Relaxed structures from a DFT study of S substituting for Al at the coincidence interface of NiAl(110) with Si-terminated 3C-SiC(111)

They can include metastable forms and reference structures, such as a clean host or a free molecule. Learned potentials proposed many of the starting structures, and made any amorphous part.

A periodic cell (Al59C56Ni60SSi56), relaxed in r2SCAN with the first 48 atoms held:
232
Lattice="0 8.0993 0 -14.3177 0 0 -0.8607 0.5559 22.5271" pbc="T T T"
Ni -14.124 4.299 0.047
Ni -2.781 4.528 0.047
Al -9.763 6.338 0.011
Al -7.002 6.496 0.005
Ni -11.021 0.296 0.065
Ni -5.818 0.423 0.099
Ni -11.247 4.211 0.06
Ni -5.642 4.622 0.052
Ni -8.423 0.362 0.175
Si -0.983 2.911 19.941
Si -4.018 3.498 19.939
Si -2.995 0.574 19.981
Si -6.059 1.154 20.046
Si -12.248 2.318 19.992
Si -7.07 4.089 19.998
Si -10.185 4.643 19.998
Si -13.252 5.197 19.985
Si -1.98 5.768 19.963
Si -5.034 6.35 19.972
Si -8.126 6.944 19.963
Si -11.228 7.547 19.997
Si -14.271 8.115 19.969
Si -9.154 1.729 20.083
C -5.705 2.917 20.533
C -12.92 6.954 20.512
C -13.958 1.771 20.632
C -2.678 2.324 20.575
C -11.867 4.051 20.627
C -14.94 4.632 20.563
C -3.672 5.217 20.558
C -6.752 5.821 20.614
C -9.829 6.373 20.64
C -1.64 7.537 20.566
C -7.776 0.564 20.729
C -10.888 1.192 20.685
C -8.787 3.513 20.653
C -4.682 8.102 20.661
Ni -14.864 0.825 22.399
Ni -3.714 1.017 22.411
Al -13.605 2.851 22.443
Al -10.721 2.905 22.385
Al -2.242 3.004 22.447
Ni -9.293 4.966 22.406
Al -13.447 6.874 22.447
Al -7.948 3.015 22.503
Al -5.167 3.062 22.468
Al -2.092 6.977 22.46
Al -5.022 7.127 22.519
Al -1.283 0.389 1.838
Al -12.694 0.346 1.909
Al -4.184 0.435 1.94
Ni -14.184 2.383 1.929
Ni -2.781 2.436 1.885
Ni -5.647 2.466 1.939
Ni -14.105 6.437 1.859
Ni -11.241 6.412 1.93
Ni -2.701 6.48 1.926
Ni -11.274 2.339 1.972
Ni -8.473 2.4 1.968
Al -12.703 4.389 1.978
Al -9.842 4.401 1.989
Al -1.284 4.435 1.957
Al -7.05 4.455 1.992
Al -4.182 4.476 1.989
Ni -8.423 6.472 2.028
Ni -5.606 6.517 2.021
Al -9.845 0.366 2.09
Al -7.04 0.419 2.105
Ni -14.177 0.42 3.884
Ni -2.711 0.392 3.895
Al -1.261 6.488 3.928
Ni -11.316 0.419 4.016
Ni -5.577 0.393 4.017
Al -12.744 2.42 3.976
Al -9.864 2.434 4.038
Al -7.013 2.445 4.048
Al -4.163 2.436 3.993
Al -1.313 2.425 3.951
Ni -14.16 4.448 3.974
Ni -11.299 4.443 3.998
Ni -8.447 4.461 4.011
Ni -5.599 4.48 3.991
Ni -2.723 4.467 3.977
Al -12.73 6.478 3.962
Al -9.88 6.469 4.036
Al -4.138 6.493 3.984
Ni -8.444 0.407 4.104
Al -7.024 6.48 4.057
Al -1.286 0.431 5.928
Al -12.777 0.428 5.979
Al -4.123 0.434 5.974
Ni -14.19 2.444 5.992
Ni -11.323 2.439 6.025
Al -12.739 4.48 6.007
Al -4.164 4.467 5.988
Al -1.286 4.473 5.954
Ni -14.183 6.48 5.977
Ni -11.324 6.521 6.03
Ni -5.568 6.497 6.027
Ni -2.696 6.496 5.987
Al -9.897 0.43 6.058
Al -6.988 0.43 6.061
Ni -8.442 2.428 6.103
Ni -5.562 2.439 6.094
Ni -2.723 2.478 6.05
Al -9.881 4.474 6.052
Al -7.015 4.46 6.05
Ni -8.458 6.515 6.082
Ni -2.69 0.423 7.946
Ni -14.244 4.501 7.936
Ni -2.714 4.53 7.946
Ni -8.435 0.436 8.05
Ni -5.513 0.402 8.029
Ni -14.218 0.499 7.975
Ni -11.366 0.474 8.011
Al -12.769 2.524 8.026
Ni -11.32 4.522 8.028
Al -4.101 6.512 8.01
Al -12.793 6.556 8.026
Al -1.28 6.552 8.025
Al -9.91 2.486 8.107
Al -6.979 2.456 8.148
Al -4.11 2.452 8.147
Al -1.313 2.51 8.059
Ni -8.446 4.492 8.094
Ni -5.54 4.48 8.055
Al -9.917 6.529 8.098
Al -6.98 6.502 8.055
Al -4.099 0.422 10.023
Al -12.796 0.594 10.011
Al -1.341 0.638 9.987
Al -7.01 4.523 10.05
Al -4.131 4.467 10.024
Al -1.4 4.556 9.993
Ni -5.442 6.489 10.019
Ni -8.372 6.6 10.037
Al -9.921 0.444 10.052
Al -6.966 0.407 10.051
Ni -8.523 2.367 10.133
Ni -11.438 2.493 10.087
Ni -14.189 2.8 10.107
Al -9.889 4.556 10.052
Ni -2.686 6.49 10.076
Ni -11.417 6.675 10.103
Ni -14.298 6.881 10.118
Ni -5.539 2.376 10.307
S -13.139 5.021 10.46
Ni -2.766 2.428 10.842
Si -2.062 5.787 12.349
Si -5.123 6.339 12.326
Si -6.085 1.148 12.438
Si -9.138 1.708 12.394
Si -12.189 2.246 12.351
Si -0.933 2.847 12.382
Si -8.167 6.871 12.359
Si -11.198 7.411 12.4
Si -14.268 7.971 12.388
Si -3.024 0.537 12.459
Si -4.101 3.437 12.493
Si -7.15 3.999 12.489
Si -10.196 4.58 12.489
Si -13.246 5.139 12.612
C -7.79 0.531 13.043
C -10.844 1.085 13.037
C -13.912 1.653 13.01
C -2.676 2.295 13.048
C -0.668 4.603 13.041
C -3.743 5.194 13.035
C -4.733 8.07 13.044
C -5.776 2.865 13.125
C -8.835 3.424 13.121
C -11.89 3.973 13.115
C -6.788 5.757 13.069
C -9.838 6.317 13.112
C -12.897 6.88 13.112
C -1.664 7.49 13.062
Si -7.794 0.546 14.948
Si -10.852 1.115 14.943
Si -13.928 1.693 14.924
Si -0.659 4.602 14.947
Si -3.725 5.191 14.936
Si -4.732 8.072 14.944
Si -2.685 2.295 14.956
Si -5.764 2.866 15.006
Si -8.823 3.435 15
Si -11.881 3.998 14.993
Si -6.78 5.763 14.953
Si -9.835 6.334 14.979
Si -12.898 6.909 14.985
Si -1.662 7.492 14.951
C -12.557 0.558 15.575
C -1.319 1.14 15.551
C -4.384 1.713 15.575
C -7.458 2.281 15.618
C -10.518 2.85 15.615
C -13.602 3.439 15.56
C -2.352 4.039 15.551
C -5.413 4.618 15.582
C -8.471 5.185 15.601
C -11.535 5.754 15.603
C -14.612 6.343 15.572
C -3.364 6.927 15.562
C -6.427 7.505 15.576
C -9.489 8.082 15.594
Si -1.323 1.149 17.447
Si -2.343 4.05 17.443
Si -12.567 0.57 17.468
Si -4.385 1.722 17.474
Si -7.45 2.296 17.515
Si -10.516 2.871 17.508
Si -13.597 3.46 17.455
Si -5.405 4.625 17.468
Si -8.468 5.191 17.482
Si -11.539 5.767 17.486
Si -14.608 6.353 17.465
Si -3.358 6.935 17.457
Si -6.422 7.517 17.469
Si -9.493 8.098 17.485
C -3.019 0.577 18.082
C -6.084 1.141 18.127
C -12.231 2.31 18.104
C -0.981 2.892 18.056
C -4.032 3.473 18.053
C -7.103 4.051 18.102
C -10.166 4.62 18.111
C -13.239 5.193 18.078
C -1.99 5.788 18.062
C -5.057 6.373 18.082
C -8.125 6.946 18.093
C -11.188 7.523 18.104
C -14.272 8.112 18.071
C -9.151 1.726 18.167

A periodic cell (Al59C56Ni60SSi56), relaxed in r2SCAN with the first 48 atoms held:
232
Lattice="0 8.0993 0 -14.3177 0 0 -0.8607 0.5559 22.5271" pbc="T T T"
Ni -14.124 4.299 0.047
Ni -2.781 4.528 0.047
Al -9.763 6.338 0.011
Al -7.002 6.496 0.005
Ni -11.021 0.296 0.065
Ni -5.818 0.423 0.099
Ni -11.247 4.211 0.06
Ni -5.642 4.622 0.052
Ni -8.423 0.362 0.175
Si -0.983 2.911 19.941
Si -4.018 3.498 19.939
Si -2.995 0.574 19.981
Si -6.059 1.154 20.046
Si -12.248 2.318 19.992
Si -7.07 4.089 19.998
Si -10.185 4.643 19.998
Si -13.252 5.197 19.985
Si -1.98 5.768 19.963
Si -5.034 6.35 19.972
Si -8.126 6.944 19.963
Si -11.228 7.547 19.997
Si -14.271 8.115 19.969
Si -9.154 1.729 20.083
C -5.705 2.917 20.533
C -12.92 6.954 20.512
C -13.958 1.771 20.632
C -2.678 2.324 20.575
C -11.867 4.051 20.627
C -14.94 4.632 20.563
C -3.672 5.217 20.558
C -6.752 5.821 20.614
C -9.829 6.373 20.64
C -1.64 7.537 20.566
C -7.776 0.564 20.729
C -10.888 1.192 20.685
C -8.787 3.513 20.653
C -4.682 8.102 20.661
Ni -14.864 0.825 22.399
Ni -3.714 1.017 22.411
Al -13.605 2.851 22.443
Al -10.721 2.905 22.385
Al -2.242 3.004 22.447
Ni -9.293 4.966 22.406
Al -13.447 6.874 22.447
Al -7.948 3.015 22.503
Al -5.167 3.062 22.468
Al -2.092 6.977 22.46
Al -5.022 7.127 22.519
Al -1.273 0.363 1.843
Al -12.685 0.312 1.907
Al -4.17 0.407 1.942
Ni -14.174 2.35 1.932
Ni -5.637 2.434 1.939
Ni -2.772 2.415 1.887
Ni -14.101 6.401 1.863
Ni -11.234 6.378 1.925
Ni -2.688 6.458 1.933
Ni -11.263 2.311 1.973
Ni -8.459 2.366 1.976
Al -12.692 4.355 1.977
Al -9.83 4.368 1.986
Al -7.038 4.424 1.988
Al -4.172 4.446 1.987
Al -1.279 4.403 1.956
Ni -8.41 6.439 2.023
Ni -5.591 6.49 2.016
Al -9.837 0.326 2.089
Al -7.027 0.382 2.103
Ni -14.153 0.347 3.892
Ni -2.689 0.318 3.912
Al -1.236 6.417 3.935
Ni -11.305 0.35 4.008
Ni -5.553 0.32 4.013
Al -12.732 2.349 3.982
Al -9.847 2.36 4.037
Al -6.984 2.371 4.044
Al -4.143 2.363 3.987
Al -1.289 2.352 3.958
Ni -14.143 4.382 3.962
Ni -11.284 4.355 3.998
Ni -8.421 4.38 4.005
Ni -5.577 4.406 3.983
Ni -2.696 4.392 3.979
Al -12.703 6.407 3.966
Al -9.863 6.393 4.032
Al -7 6.405 4.049
Al -4.125 6.417 3.975
Ni -8.419 0.335 4.096
Al -12.758 0.317 6.003
Al -9.866 0.32 6.033
Al -6.949 0.321 6.05
Al -4.097 0.312 5.971
Al -1.241 0.316 5.951
Ni -11.307 2.341 6.028
Ni -2.702 2.341 6.033
Ni -14.167 2.369 6.012
Al -12.717 4.371 6.015
Al -9.847 4.369 6.042
Al -6.98 4.353 6.043
Al -4.138 4.351 5.984
Al -1.253 4.357 5.973
Ni -14.14 6.376 5.974
Ni -11.292 6.4 6.042
Ni -5.537 6.385 6.029
Ni -2.685 6.365 5.955
Ni -8.396 2.32 6.077
Ni -5.517 2.318 6.096
Ni -8.417 6.407 6.068
Ni -2.684 0.258 7.902
Ni -2.701 4.36 7.933
Ni -14.19 0.291 8.047
Ni -8.389 0.315 8.015
Ni -5.467 0.268 8.029
Ni -11.29 0.359 7.992
Al -12.753 2.333 8.027
Al -12.682 6.371 8.034
Al -4.06 6.368 8.028
Al -1.276 6.359 7.966
Al -9.845 2.347 8.06
Al -6.938 2.324 8.127
Al -1.319 2.294 8.062
Ni -14.191 4.326 8.051
Ni -11.296 4.337 8.064
Ni -5.505 4.348 8.057
Ni -8.396 4.351 8.088
Al -9.854 6.384 8.084
Al -6.95 6.375 8.055
Al -4.068 2.307 8.178
Ni -14.168 6.232 9.912
Al -12.5 0.29 10.002
Al -9.784 0.309 10.024
Al -6.919 0.275 10.04
Al -3.985 0.278 10.023
Ni -11.379 2.36 10.036
Al -12.731 4.344 10.047
Al -1.348 4.254 10.014
Al -9.839 4.377 10.045
Al -4.099 4.373 10.021
Ni -5.435 6.391 10.019
Ni -8.488 2.269 10.101
Ni -14.232 2.352 10.056
Al -6.961 4.387 10.05
Ni -2.569 6.28 10.079
Ni -8.344 6.469 10.065
Ni -11.197 6.469 10.204
Ni -5.561 2.229 10.251
S -0.408 8.259 10.489
Ni -2.933 2.387 10.879
Si -12.2 2.311 12.326
Si -5.151 6.349 12.338
Si -6.103 1.172 12.429
Si -9.153 1.743 12.373
Si -0.964 2.887 12.379
Si -13.305 5.225 12.409
Si -2.084 5.786 12.354
Si -8.183 6.898 12.376
Si -11.226 7.458 12.41
Si -3.077 0.537 12.459
Si -4.132 3.455 12.507
Si -7.168 4.035 12.494
Si -10.227 4.647 12.482
Si -14.325 8.093 12.623
C -7.81 0.561 13.04
C -10.864 1.134 13.023
C -2.695 2.303 13.033
C -0.69 4.635 13.023
C -3.768 5.21 13.046
C -13.924 1.744 13.057
C -5.802 2.887 13.132
C -8.864 3.464 13.104
C -11.932 4.051 13.064
C -6.813 5.783 13.088
C -9.862 6.365 13.123
C -12.945 6.944 13.086
C -1.707 7.5 13.094
C -4.769 8.08 13.062
Si -7.813 0.57 14.947
Si -10.872 1.149 14.935
Si -2.704 2.308 14.948
Si -0.668 4.626 14.927
Si -3.744 5.205 14.942
Si -13.939 1.745 14.957
Si -5.786 2.884 15.006
Si -8.847 3.462 14.988
Si -11.912 4.044 14.958
Si -6.799 5.785 14.964
Si -9.854 6.366 14.986
Si -12.923 6.933 14.978
Si -1.698 7.503 14.977
Si -4.759 8.085 14.952
C -2.364 4.053 15.543
C -12.574 0.584 15.573
C -1.336 1.16 15.555
C -4.402 1.728 15.574
C -7.482 2.305 15.615
C -10.547 2.886 15.596
C -13.614 3.481 15.569
C -5.432 4.634 15.588
C -8.493 5.208 15.602
C -11.557 5.786 15.593
C -14.63 6.361 15.572
C -3.391 6.94 15.578
C -6.451 7.525 15.587
C -9.509 8.112 15.594
Si -2.351 4.059 17.438
Si -12.576 0.584 17.468
Si -1.334 1.162 17.451
Si -4.396 1.733 17.474
Si -7.464 2.309 17.512
Si -10.532 2.89 17.497
Si -13.604 3.481 17.458
Si -5.416 4.635 17.471
Si -8.481 5.204 17.482
Si -11.552 5.784 17.482
Si -14.617 6.364 17.466
Si -3.372 6.944 17.466
Si -6.436 7.53 17.474
Si -9.505 8.115 17.485
C -3.028 0.587 18.084
C -6.095 1.154 18.127
C -12.241 2.323 18.102
C -0.988 2.904 18.056
C -4.04 3.482 18.052
C -7.114 4.062 18.103
C -10.179 4.634 18.108
C -13.247 5.208 18.081
C -1.999 5.797 18.062
C -5.07 6.382 18.087
C -8.138 6.958 18.094
C -11.198 7.536 18.103
C -14.281 8.122 18.07
C -9.164 1.742 18.163

A periodic cell (Al59C56Ni60SSi56), relaxed in r2SCAN with the first 48 atoms held:
232
Lattice="0 8.0993 0 -14.3177 0 0 -0.8607 0.5559 22.5271" pbc="T T T"
Ni -14.124 4.299 0.047
Ni -2.781 4.528 0.047
Al -9.763 6.338 0.011
Al -7.002 6.496 0.005
Ni -11.021 0.296 0.065
Ni -5.818 0.423 0.099
Ni -11.247 4.211 0.06
Ni -5.642 4.622 0.052
Ni -8.423 0.362 0.175
Si -0.983 2.911 19.941
Si -4.018 3.498 19.939
Si -2.995 0.574 19.981
Si -6.059 1.154 20.046
Si -12.248 2.318 19.992
Si -7.07 4.089 19.998
Si -10.185 4.643 19.998
Si -13.252 5.197 19.985
Si -1.98 5.768 19.963
Si -5.034 6.35 19.972
Si -8.126 6.944 19.963
Si -11.228 7.547 19.997
Si -14.271 8.115 19.969
Si -9.154 1.729 20.083
C -5.705 2.917 20.533
C -12.92 6.954 20.512
C -13.958 1.771 20.632
C -2.678 2.324 20.575
C -11.867 4.051 20.627
C -14.94 4.632 20.563
C -3.672 5.217 20.558
C -6.752 5.821 20.614
C -9.829 6.373 20.64
C -1.64 7.537 20.566
C -7.776 0.564 20.729
C -10.888 1.192 20.685
C -8.787 3.513 20.653
C -4.682 8.102 20.661
Ni -14.864 0.825 22.399
Ni -3.714 1.017 22.411
Al -13.605 2.851 22.443
Al -10.721 2.905 22.385
Al -2.242 3.004 22.447
Ni -9.293 4.966 22.406
Al -13.447 6.874 22.447
Al -7.948 3.015 22.503
Al -5.167 3.062 22.468
Al -2.092 6.977 22.46
Al -5.022 7.127 22.519
Al -1.273 0.385 1.837
Al -12.688 0.339 1.901
Al -4.179 0.431 1.942
Ni -14.174 2.38 1.924
Ni -2.773 2.43 1.878
Ni -5.642 2.471 1.931
Ni -14.101 6.43 1.861
Ni -11.235 6.408 1.93
Ni -2.692 6.478 1.933
Ni -11.27 2.337 1.966
Ni -8.467 2.396 1.966
Al -12.696 4.39 1.973
Al -9.835 4.399 1.985
Al -1.281 4.435 1.956
Al -7.046 4.456 1.991
Al -4.171 4.477 1.99
Ni -8.416 6.468 2.035
Ni -5.598 6.517 2.032
Al -9.838 0.362 2.088
Al -7.032 0.415 2.109
Ni -14.15 0.422 3.879
Ni -2.691 0.389 3.891
Al -1.292 2.425 3.935
Al -1.236 6.491 3.939
Ni -11.315 0.418 4.001
Ni -5.562 0.389 4.032
Al -12.727 2.422 3.972
Al -9.865 2.432 4.026
Al -7.01 2.44 4.026
Al -4.138 2.432 3.973
Ni -14.142 4.443 3.962
Ni -11.295 4.437 3.989
Ni -8.441 4.463 4.013
Ni -5.582 4.46 3.984
Ni -2.698 4.477 3.985
Al -12.717 6.476 3.971
Al -9.882 6.468 4.04
Al -4.127 6.491 3.995
Ni -8.438 0.403 4.109
Al -7.005 6.477 4.067
Al -1.252 0.43 5.922
Al -12.755 0.429 5.983
Al -9.896 0.431 6.044
Al -4.097 0.425 5.982
Ni -5.544 2.427 6.014
Ni -14.165 2.471 5.976
Ni -11.307 2.454 6.036
Ni -2.671 2.483 6.004
Al -12.717 4.486 6.013
Al -9.878 4.479 6.048
Al -7.001 4.468 6.042
Al -4.135 4.472 5.984
Al -1.247 4.486 5.958
Ni -14.143 6.492 6.014
Ni -2.669 6.499 5.992
Al -6.972 0.426 6.069
Ni -8.45 2.443 6.057
Ni -11.319 6.521 6.067
Ni -8.455 6.516 6.066
Ni -5.55 6.478 6.063
Ni -2.634 0.369 7.939
Ni -2.663 4.551 7.934
Ni -8.465 0.431 7.991
Ni -5.477 0.445 8.031
Ni -14.187 0.502 7.978
Ni -11.34 0.488 8.017
Al -12.774 2.487 8.019
Al -6.991 2.477 8.044
Al -4.028 2.478 8.005
Al -1.306 2.471 8.047
Ni -14.189 4.476 8.001
Ni -5.52 4.491 8.04
Al -4.085 6.517 8.043
Al -9.863 2.464 8.116
Ni -11.314 4.483 8.101
Ni -8.442 4.496 8.069
Al -12.755 6.533 8.095
Al -9.901 6.521 8.098
Al -6.996 6.53 8.071
Al -1.202 6.519 8.053
Ni -5.38 2.585 9.887
Al -1.225 0.442 10.007
Al -12.763 0.465 10.007
Al -3.919 0.461 9.977
Ni -14.268 2.525 10.049
Ni -11.484 2.459 10.049
Al -12.774 4.525 10.024
Al -1.308 4.459 10.009
Al -6.969 4.556 10.045
Al -4.081 4.574 10.028
Ni -8.428 6.528 10.049
Al -9.877 0.418 10.054
Ni -8.398 2.257 10.14
Al -9.848 4.479 10.069
Ni -2.563 6.439 10.072
Ni -5.484 6.655 10.079
Ni -11.342 6.637 10.153
Ni -14.129 6.572 10.315
S -6.367 0.727 10.448
Ni -2.663 2.386 10.834
Si -12.205 2.281 12.326
Si -2.07 5.782 12.346
Si -9.146 1.705 12.403
Si -0.934 2.856 12.378
Si -13.299 5.225 12.437
Si -5.138 6.305 12.366
Si -8.205 6.851 12.376
Si -11.217 7.423 12.414
Si -14.276 7.989 12.421
Si -3.036 0.54 12.466
Si -4.098 3.415 12.455
Si -7.168 3.984 12.47
Si -10.214 4.597 12.497
Si -6.137 1.063 12.604
C -10.861 1.105 13.024
C -13.916 1.674 13.005
C -2.68 2.292 13.05
C -0.683 4.613 13.025
C -3.754 5.172 13.037
C -7.834 0.505 13.099
C -5.786 2.823 13.083
C -8.852 3.427 13.121
C -11.931 4.02 13.057
C -6.808 5.738 13.084
C -9.864 6.322 13.134
C -12.907 6.914 13.13
C -1.681 7.489 13.069
C -4.737 8.041 13.076
Si -10.872 1.126 14.938
Si -13.934 1.702 14.922
Si -0.662 4.607 14.928
Si -3.73 5.179 14.937
Si -7.828 0.536 14.985
Si -2.689 2.295 14.953
Si -5.773 2.857 14.989
Si -8.84 3.438 14.997
Si -11.911 4.022 14.956
Si -6.796 5.756 14.963
Si -9.856 6.336 14.993
Si -12.912 6.915 14.99
Si -1.672 7.491 14.957
Si -4.734 8.057 14.974
C -2.355 4.037 15.55
C -12.57 0.566 15.579
C -1.325 1.141 15.55
C -4.391 1.709 15.575
C -7.471 2.282 15.616
C -10.542 2.865 15.597
C -13.612 3.447 15.552
C -5.423 4.607 15.576
C -8.486 5.186 15.608
C -11.553 5.759 15.606
C -14.622 6.343 15.573
C -3.37 6.915 15.573
C -6.44 7.498 15.589
C -9.517 8.084 15.611
Si -1.327 1.15 17.446
Si -13.602 3.464 17.449
Si -2.345 4.048 17.441
Si -12.575 0.574 17.469
Si -4.39 1.722 17.475
Si -7.457 2.297 17.515
Si -10.529 2.878 17.498
Si -5.411 4.619 17.466
Si -8.477 5.191 17.485
Si -11.55 5.768 17.487
Si -14.614 6.352 17.465
Si -3.361 6.93 17.464
Si -6.429 7.513 17.477
Si -9.509 8.1 17.494
C -3.023 0.576 18.081
C -6.09 1.141 18.127
C -12.238 2.313 18.103
C -0.984 2.892 18.055
C -4.036 3.472 18.052
C -7.108 4.052 18.104
C -10.174 4.622 18.112
C -13.246 5.193 18.08
C -1.993 5.786 18.066
C -5.063 6.368 18.083
C -8.135 6.947 18.096
C -11.199 7.524 18.108
C -14.278 8.112 18.072
C -9.16 1.731 18.163

A periodic cell (Al59C56Ni60SSi56), relaxed in r2SCAN with the first 48 atoms held:
232
Lattice="0 8.0993 0 -14.3177 0 0 -0.8607 0.5559 22.5271" pbc="T T T"
Ni -14.124 4.299 0.047
Ni -2.781 4.528 0.047
Al -9.763 6.338 0.011
Al -7.002 6.496 0.005
Ni -11.021 0.296 0.065
Ni -5.818 0.423 0.099
Ni -11.247 4.211 0.06
Ni -5.642 4.622 0.052
Ni -8.423 0.362 0.175
Si -0.983 2.911 19.941
Si -4.018 3.498 19.939
Si -2.995 0.574 19.981
Si -6.059 1.154 20.046
Si -12.248 2.318 19.992
Si -7.07 4.089 19.998
Si -10.185 4.643 19.998
Si -13.252 5.197 19.985
Si -1.98 5.768 19.963
Si -5.034 6.35 19.972
Si -8.126 6.944 19.963
Si -11.228 7.547 19.997
Si -14.271 8.115 19.969
Si -9.154 1.729 20.083
C -5.705 2.917 20.533
C -12.92 6.954 20.512
C -13.958 1.771 20.632
C -2.678 2.324 20.575
C -11.867 4.051 20.627
C -14.94 4.632 20.563
C -3.672 5.217 20.558
C -6.752 5.821 20.614
C -9.829 6.373 20.64
C -1.64 7.537 20.566
C -7.776 0.564 20.729
C -10.888 1.192 20.685
C -8.787 3.513 20.653
C -4.682 8.102 20.661
Ni -14.864 0.825 22.399
Ni -3.714 1.017 22.411
Al -13.605 2.851 22.443
Al -10.721 2.905 22.385
Al -2.242 3.004 22.447
Ni -9.293 4.966 22.406
Al -13.447 6.874 22.447
Al -7.948 3.015 22.503
Al -5.167 3.062 22.468
Al -2.092 6.977 22.46
Al -5.022 7.127 22.519
Al -1.277 0.371 1.839
Al -12.699 0.326 1.912
Al -4.186 0.416 1.936
Ni -14.183 2.367 1.927
Ni -2.778 2.423 1.877
Ni -5.654 2.45 1.936
Ni -14.109 6.419 1.867
Ni -11.247 6.394 1.934
Ni -2.697 6.468 1.949
Ni -11.28 2.327 1.976
Ni -8.48 2.382 1.97
Al -12.709 4.376 1.982
Al -9.847 4.385 1.99
Al -7.058 4.442 1.988
Al -1.285 4.424 1.96
Al -4.182 4.466 1.986
Ni -8.431 6.457 2.032
Ni -5.606 6.503 2.029
Al -9.853 0.346 2.093
Al -7.047 0.397 2.106
Ni -14.184 0.382 3.895
Ni -2.706 0.367 3.884
Al -1.309 2.389 3.944
Ni -11.332 0.385 4.016
Ni -5.583 0.356 4.014
Al -12.754 2.384 3.984
Al -9.872 2.396 4.047
Al -7.031 2.405 4.037
Al -4.169 2.399 3.958
Ni -14.173 4.41 3.979
Ni -11.31 4.394 3.998
Ni -8.458 4.422 4.012
Ni -5.61 4.438 3.979
Ni -2.718 4.426 3.976
Al -12.74 6.441 3.987
Al -9.9 6.429 4.049
Al -4.134 6.454 3.996
Al -1.269 6.451 3.972
Ni -8.458 0.365 4.106
Al -7.032 6.441 4.06
Al -4.113 0.418 5.93
Al -1.29 0.365 5.946
Al -4.177 4.35 5.941
Al -12.786 0.371 5.996
Ni -14.218 2.411 5.997
Ni -11.336 2.396 6.038
Ni -5.579 2.37 6.049
Ni -2.718 2.409 6.013
Al -12.75 4.43 6.016
Al -1.294 4.426 5.978
Ni -14.179 6.43 6.043
Al -9.91 0.372 6.058
Al -6.992 0.366 6.068
Ni -8.43 2.362 6.105
Al -9.887 4.418 6.058
Al -7.029 4.395 6.058
Ni -5.583 6.439 6.051
Ni -2.726 6.429 6.086
Ni -11.337 6.459 6.079
Ni -8.47 6.457 6.081
S -4.263 6.322 7.817
Ni -5.437 0.23 8.029
Ni -2.709 0.263 7.959
Ni -14.22 0.447 7.999
Ni -11.361 0.429 8.03
Ni -8.444 0.369 8.044
Al -12.813 2.427 8.019
Ni -14.231 4.406 7.998
Ni -2.765 4.524 7.966
Al -4.123 2.343 8.109
Al -9.907 2.407 8.089
Al -6.954 2.357 8.139
Al -1.384 2.403 8.059
Ni -11.357 4.424 8.081
Ni -8.456 4.394 8.116
Ni -5.508 4.4 8.095
Al -7.067 6.416 8.082
Al -12.774 6.477 8.106
Al -9.926 6.453 8.106
Al -1.188 6.461 8.121
Ni -5.267 6.384 9.947
Al -6.943 0.296 10.037
Al -12.797 0.422 10.015
Al -1.305 0.375 10.021
Ni -11.499 2.417 10.038
Ni -14.315 2.465 10.038
Al -1.325 4.402 10.019
Al -12.808 4.468 10.019
Al -9.902 0.388 10.057
Al -4.034 0.357 10.066
Ni -8.52 2.299 10.095
Al -4.05 4.3 10.071
Al -9.911 4.445 10.062
Al -6.993 4.448 10.055
Ni -2.592 6.358 10.143
Ni -8.424 6.531 10.07
Ni -11.349 6.598 10.171
Ni -5.525 2.26 10.27
Ni -14.131 6.53 10.343
Ni -2.706 2.308 10.896
Si -12.182 2.29 12.323
Si -5.099 6.335 12.311
Si -6.076 1.157 12.428
Si -9.123 1.733 12.379
Si -0.915 2.858 12.382
Si -13.278 5.233 12.436
Si -2.039 5.78 12.357
Si -8.156 6.89 12.372
Si -11.19 7.437 12.417
Si -14.249 7.993 12.425
Si -3.003 0.534 12.496
Si -4.082 3.425 12.513
Si -7.133 4.023 12.486
Si -10.19 4.623 12.493
C -7.78 0.551 13.042
C -10.835 1.122 13.018
C -13.893 1.681 13.005
C -0.658 4.612 13.032
C -3.73 5.192 13.035
C -4.723 8.069 13.035
C -2.657 2.297 13.064
C -5.767 2.871 13.125
C -8.825 3.45 13.11
C -11.907 4.032 13.054
C -6.768 5.778 13.065
C -9.826 6.346 13.125
C -12.879 6.921 13.133
C -1.647 7.488 13.081
Si -7.79 0.561 14.947
Si -10.849 1.138 14.932
Si -13.915 1.709 14.923
Si -0.644 4.611 14.933
Si -3.716 5.195 14.939
Si -4.727 8.075 14.943
Si -2.672 2.3 14.965
Si -5.76 2.873 15.004
Si -8.819 3.452 14.99
Si -11.891 4.032 14.953
Si -6.769 5.777 14.95
Si -9.829 6.352 14.986
Si -12.891 6.923 14.992
Si -1.651 7.496 14.964
C -12.549 0.574 15.577
C -1.306 1.147 15.555
C -4.378 1.718 15.574
C -7.456 2.295 15.616
C -10.523 2.877 15.592
C -13.593 3.454 15.553
C -2.341 4.047 15.551
C -5.407 4.625 15.582
C -8.462 5.2 15.598
C -11.529 5.769 15.602
C -14.602 6.348 15.576
C -3.359 6.932 15.564
C -6.422 7.517 15.577
C -9.486 8.102 15.592
Si -1.315 1.155 17.449
Si -13.591 3.468 17.45
Si -2.337 4.055 17.441
Si -12.562 0.579 17.467
Si -4.382 1.726 17.474
Si -7.449 2.304 17.513
Si -10.517 2.884 17.495
Si -5.402 4.63 17.467
Si -8.464 5.199 17.48
Si -11.536 5.774 17.484
Si -14.602 6.356 17.466
Si -3.354 6.94 17.458
Si -6.419 7.524 17.469
Si -9.492 8.109 17.483
C -3.015 0.582 18.082
C -6.083 1.148 18.127
C -12.228 2.318 18.103
C -0.975 2.898 18.055
C -4.029 3.477 18.052
C -7.1 4.058 18.103
C -10.163 4.627 18.109
C -13.235 5.198 18.079
C -1.986 5.793 18.064
C -5.055 6.378 18.083
C -8.124 6.954 18.092
C -11.186 7.53 18.104
C -14.267 8.116 18.072
C -9.152 1.737 18.162
